Relaxed structures: Fm-3m NbN(100) on Fm-3m TiN(100)

1 cell of NbN(100) on 1 of TiN(100), with [01-1] along [011]; the film is strained by −3.9% and −3.9% in the plane and +1.6% along its normal. The learned potential PET-MAD placed the film on the substrate, for up to three pairs of terminations. DFT then relaxed up to 6 Å on each side of the interface, with the rest of the substrate held and the rest of the film rigid, and the same atoms of each slab alone.

The interface (12 N, 6 Nb and 6 Ti atoms), relaxed in r2SCAN+rVV10:
24
Lattice="2.9929 0 0 0 2.9929 0 0 0 38.4" pbc="T T F"
N 0.001 2.993 7.042
Ti 1.496 1.494 7.224
N 1.496 1.495 9.205
Ti 2.991 2.991 9.225
Ti 1.494 1.496 11.305
N 2.992 2.992 11.335
N 1.495 1.496 13.406
Ti 2.991 2.992 13.438
Ti 1.495 1.496 15.506
N 2.991 2.992 15.536
Ti 2.991 2.992 17.584
N 1.495 1.496 17.658
N 2.991 2.992 19.713
Nb 1.495 1.496 19.934
Nb 2.991 2.992 21.972
N 1.495 1.496 22.243
N 2.991 2.992 24.186
Nb 1.495 1.496 24.739
Nb 0 0.001 26.916
N 1.497 1.496 26.917
N 0.001 2.992 29.106
Nb 1.497 1.496 29.36
Nb 0.007 2.985 31.293
N 1.504 1.49 31.613

The strained slab of Fm-3m NbN(100) alone (6 N and 6 Nb atoms), relaxed in r2SCAN+rVV10:
12
Lattice="2.9929 0 0 0 2.9929 0 0 0 25.6" pbc="T T F"
N 0.013 0.008 6.664
Nb 1.509 1.504 7.036
Nb 0.012 0.007 8.998
N 1.508 1.504 9.219
N 0.012 0.007 11.232
Nb 1.508 1.504 11.756
Nb 0.015 0.007 13.924
N 1.511 1.503 13.925
N 0.016 0.005 16.113
Nb 1.512 1.503 16.368
Nb 0.022 2.992 18.301
N 1.518 1.497 18.621
